Relaxed structures from a DFT study of Ni at the Σ3 (111)[1-10] symmetric tilt grain boundary in bcc Mo

They can include metastable forms and reference structures, such as a clean host or a free molecule. Learned potentials proposed many of the starting structures, and made any amorphous part.

A bicrystal and its third vector (Mo119Ni), relaxed in r2SCAN:
120
Lattice="8.9117 0 -0.0071 4.4559 7.7178 -0.0048 -0.0221 -0.0045 27.6974" pbc="T T T"
Mo 3.348 1.932 0.007
Mo 7.803 1.932 0.008
Mo 5.575 5.789 0.004
Mo 10.031 5.789 0.006
Mo 1.04 0.821 1.211
Mo 5.498 0.826 1.211
Mo 3.266 4.682 1.216
Mo 7.725 4.681 1.215
Mo 5.499 3.384 1.902
Mo 9.955 3.381 1.9
Mo 7.727 7.242 1.898
Mo 12.185 7.242 1.901
Mo 3.266 2.111 2.853
Mo 7.725 2.111 2.854
Mo 5.495 5.969 2.852
Mo 9.95 5.972 2.853
Mo 1.045 0.815 3.783
Mo 5.5 0.813 3.781
Mo 3.273 4.673 3.782
Mo 7.728 4.674 3.781
Mo 5.495 3.396 4.681
Mo 9.951 3.402 4.682
Mo 7.723 7.256 4.682
Mo 12.178 7.255 4.682
Mo 3.265 2.11 5.578
Mo 7.725 2.109 5.577
Mo 5.495 5.97 5.579
Mo 9.951 5.969 5.579
Mo 1.039 0.824 6.495
Mo 5.496 0.816 6.502
Mo 3.266 4.681 6.5
Mo 7.727 4.681 6.501
Mo 5.496 3.392 7.386
Mo 9.95 3.391 7.41
Mo 7.722 7.255 7.407
Mo 12.18 7.256 7.409
Mo 3.258 2.1 8.329
Mo 7.732 2.101 8.33
Mo 5.495 5.98 8.326
Mo 9.951 5.965 8.336
Mo 5.493 0.834 9.223
Mo 3.278 4.679 9.223
Mo 7.71 4.68 9.222
Mo 1.04 0.818 9.253
Mo 5.497 3.393 10.044
Mo 9.953 3.389 10.127
Mo 7.722 7.235 10.124
Mo 12.184 7.235 10.126
Mo 9.949 5.97 11.025
Mo 3.309 2.14 11.068
Mo 7.681 2.138 11.064
Mo 5.493 5.906 11.088
Mo 1.046 0.818 12.028
Mo 5.496 0.826 12.038
Mo 3.313 4.666 12.112
Mo 7.684 4.669 12.108
Ni 5.493 3.349 12.451
Mo 9.949 3.415 12.643
Mo 7.732 7.259 12.648
Mo 12.165 7.259 12.652
Mo 7.772 1.922 13.847
Mo 3.344 1.933 13.853
Mo 5.55 5.72 13.873
Mo 10.006 5.786 13.883
Mo 5.589 3.082 14.838
Mo 10.072 3.005 15.03
Mo 7.805 6.86 15.032
Mo 12.323 6.853 15.033
Mo 1.146 0.471 15.745
Mo 5.604 0.507 15.657
Mo 3.392 4.31 15.739
Mo 7.805 4.306 15.713
Mo 3.4 1.738 16.643
Mo 7.81 1.744 16.634
Mo 5.608 5.584 16.674
Mo 10.06 5.597 16.663
Mo 5.602 3.03 17.559
Mo 10.054 3.035 17.602
Mo 7.834 6.897 17.596
Mo 12.279 6.9 17.598
Mo 1.148 0.459 18.481
Mo 5.607 0.457 18.479
Mo 3.38 4.303 18.484
Mo 7.831 4.302 18.482
Mo 3.379 1.742 19.379
Mo 7.829 1.742 19.38
Mo 5.605 5.597 19.38
Mo 10.06 5.601 19.383
Mo 5.604 3.031 20.294
Mo 10.062 3.029 20.306
Mo 7.831 6.886 20.302
Mo 12.291 6.885 20.303
Mo 1.149 0.455 21.215
Mo 5.604 0.457 21.21
Mo 3.376 4.317 21.214
Mo 7.833 4.317 21.213
Mo 3.38 1.74 22.132
Mo 7.832 1.741 22.131
Mo 5.606 5.599 22.135
Mo 10.061 5.6 22.134
Mo 5.607 3.027 23.031
Mo 10.062 3.026 23.035
Mo 7.836 6.886 23.034
Mo 12.29 6.887 23.034
Mo 1.146 0.468 23.924
Mo 5.603 0.468 23.924
Mo 3.375 4.324 23.925
Mo 7.83 4.325 23.925
Mo 3.379 1.741 24.859
Mo 7.834 1.741 24.859
Mo 5.607 5.601 24.858
Mo 10.063 5.598 24.858
Mo 5.599 3.039 25.804
Mo 10.055 3.042 25.805
Mo 7.827 6.899 25.804
Mo 12.283 6.899 25.804
Mo 1.15 0.458 26.495
Mo 5.605 0.452 26.495
Mo 3.38 4.315 26.499
Mo 7.833 4.316 26.497
